Relaxed crystal structures

PbZrO4 (I41/a), relaxed in r2SCANh:
{"group": "I4_1/a", "origin": 2, "cell": {"a": 5.19, "c": 10.724}, "sites": [["Pb", "4a", 0, 0.25, 0.125], ["Zr", "4b", 0, 0.25, 0.625], ["O", "16f", 0.2147, 0.0265, 0.782]]}

Zr3SiO8 (I-42m), relaxed in r2SCANh:
{"group": "I-42m", "cell": {"a": 4.955, "c": 10.425}, "sites": [["Zr", "2a", 0, 0, 0], ["Zr", "4d", 0, 0.5, 0.25], ["Si", "2b", 0, 0, 0.5], ["O", "8i", 0.1894, 0.1894, 0.1612], ["O", "8i", 0.2009, 0.2009, 0.416]]}

LaZrSbO6 (P312), relaxed in r2SCANh:
{"group": "P312", "cell": {"a": 5.404, "c": 5.137}, "sites": [["La", "1a", 0, 0, 0], ["Zr", "1d", "1/3", "2/3", 0.5], ["Sb", "1f", "2/3", "1/3", 0.5], ["O", "6l", 0.3753, 0.0159, 0.2854]]}

LaZrSbO6 (Pna21), relaxed in r2SCANh:
{"group": "Pna2_1", "cell": {"a": 11.288, "b": 5.552, "c": 7.709}, "sites": [["La", "4a", 0.4594, 0.041, 0.25], ["Zr", "4a", 0.3512, 0.5469, 0.5037], ["Sb", "4a", 0.362, 0.5448, 0.9963], ["O", "4a", 0.2895, 0.8889, 0.4443], ["O", "4a", 0.2929, 0.8574, 0.0619], ["O", "4a", 0.5282, 0.7335, 0.462], ["O", "4a", 0.5182, 0.7249, 0.0349], ["O", "4a", 0.6215, 0.344, 0.2568], ["O", "4a", 0.357, 0.4433, 0.2417]]}

ZrSnO4 (Cmmm), relaxed in r2SCANh:
{"group": "Cmmm", "cell": {"a": 6.777, "b": 6.843, "c": 3.21}, "sites": [["Zr", "2a", 0, 0, 0], ["Sn", "2c", 0.5, 0, 0.5], ["O", "4h", 0.1967, 0, 0.5], ["O", "4i", 0, 0.3079, 0]]}

ZrSnO4 (P2/c), relaxed in r2SCANh:
{"group": "P2/c", "cell": {"a": 4.861, "b": 5.715, "c": 5.231, "beta": 88.3}, "sites": [["Zr", "2e", 0, 0.1789, 0.25], ["Sn", "2f", 0.5, 0.6682, 0.25], ["O", "4g", 0.2746, 0.3946, 0.4293], ["O", "4g", 0.228, 0.8925, 0.416]]}
